Relaxed structures from a DFT study of rutile TiO2 with 1 Mg for Ti and 1 O vacancy in 8 formula units; lowest arrangement found, (110) film clamped to the lattice of RuO2

They can include metastable forms, forms that only their symmetry keeps from distorting, and reference structures, such as a clean host or a free molecule. Many lattices were held, and may come from another functional. Learned potentials proposed many of the starting structures, and made any amorphous part.

A crystal, started in the rutile structure (MgTi7O15), relaxed in PBEsol while clamped as a (110) film:
{"group": "Cm", "cell": {"a": 13.972, "b": 6.227, "c": 6.532, "beta": 117.65}, "sites": [["Mg", "2a", 0.3576, 0.5, 0.3777], ["O", "2a", 0.0023, 0, 0.6683], ["O", "2a", 0.2314, 0.5, 0.4417], ["O", "2a", 0.2334, 0.5, 0.031], ["O", "2a", 0.2501, 0, 0.5589], ["O", "2a", 0.2526, 0, 0.9577], ["O", "2a", 0.494, 0, 0.7937], ["O", "2a", 0.4942, 0, 0.191], ["O", "4b", 0.1131, 0.1924, 0.1164], ["O", "4b", 0.1169, 0.2977, 0.6123], ["O", "4b", 0.3706, 0.1924, 0.3674], ["O", "4b", 0.373, 0.3089, 0.8731], ["Ti", "2a", 0.1287, 0.5, 0.1396], ["Ti", "2a", 0.1474, 0, 0.6721], ["Ti", "2a", 0.2473, 0.5, 0.7593], ["Ti", "2a", 0.2565, 0, 0.2725], ["Ti", "2a", 0.3885, 0, 0.8835], ["Ti", "2a", 0.4948, 0, 0.491], ["Ti", "2a", 0.4997, 0.5, 0.9356]]}

A crystal, started in the rutile structure (1 Mg, 15 O and 7 Ti atoms), relaxed in PBEsol while clamped as a (110) film:
23
Lattice="4.6135 4.6238 0.021 4.4033 -4.4032 0 -4.513 -0.1149 -6.1986" pbc="T T T"
O -1.375 -1.394 -6.136
Ti 0.054 -0.023 -6.123
O 1.403 1.398 -6.126
Ti 2.32 2.344 -4.812
O 0.852 -0.817 -4.596
O -0.845 0.873 -4.603
O 3.664 0.955 -4.616
O 0.948 3.679 -4.624
Mg 2.099 -2.278 -4.439
Ti -0.129 -0.018 -3.174
Ti 4.433 0.079 -3.053
O 1.359 1.37 -3.136
O 3.186 3.204 -3.096
O 1.235 -3.169 -2.882
O 3.136 -1.264 -2.898
Ti 2.2 2.194 -1.83
Ti 2.139 -2.235 -1.605
O 3.638 1.022 -1.463
O 3.548 -3.571 -1.433
O 0.837 -0.86 -1.393
O 5.428 -0.752 -1.447
Ti 0.302 0.302 0.001
O 1.541 1.555 -0.033

A crystal, started in the rutile structure (1 Mg, 15 O and 7 Ti atoms), relaxed in r2SCAN+rVV10 while clamped as a (110) film:
23
Lattice="4.5956 4.6029 0.0141 4.4087 -4.4086 0 -4.505 -0.1 -6.2196" pbc="T T T"
O -1.378 -1.382 -6.16
O 1.394 1.398 -6.156
Ti 0.035 0 -6.138
Ti 2.313 2.331 -4.825
O 0.861 -0.823 -4.617
O -0.84 0.873 -4.618
O 3.651 0.94 -4.645
O 0.931 3.664 -4.649
Mg 2.118 -2.275 -4.458
Ti -0.098 -0.04 -3.188
Ti 4.441 0.063 -3.064
O 1.357 1.368 -3.14
O 3.175 3.189 -3.118
O 1.245 -3.159 -2.911
O 3.132 -1.27 -2.916
Ti 2.192 2.194 -1.825
Ti 2.147 -2.242 -1.611
O 5.423 -0.762 -1.461
O 3.634 1.019 -1.47
O 3.545 -3.575 -1.433
O 0.83 -0.861 -1.414
Ti 4.699 -4.113 0.001
O 1.534 1.546 -0.027

A crystal, started in the rutile structure (1 Mg, 15 O and 7 Ti atoms), relaxed in LDA while clamped as a (110) film:
23
Lattice="4.5637 4.5711 0.018 4.372 -4.3719 0 -4.4707 -0.1024 -6.1642" pbc="T T T"
Ti 0.196 -4.178 -6.157
O -1.366 -1.378 -6.116
Ti 0.043 -0.014 -6.082
O 1.385 1.383 -6.098
Ti 2.292 2.311 -4.781
O 0.843 -0.818 -4.569
O -0.841 0.862 -4.581
O 3.632 0.941 -4.597
O 0.935 3.644 -4.603
Mg 2.094 -2.255 -4.411
Ti -0.117 -0.024 -3.148
O 1.343 1.353 -3.133
O 3.148 3.164 -3.084
Ti 4.414 0.08 -3.031
O 1.231 -3.143 -2.869
O 3.111 -1.26 -2.886
Ti 2.172 2.17 -1.817
Ti 2.14 -2.205 -1.59
O 3.602 1.005 -1.456
O 3.523 -3.546 -1.424
O 0.828 -0.849 -1.397
O 5.377 -0.758 -1.447
O 1.529 1.544 -0.029
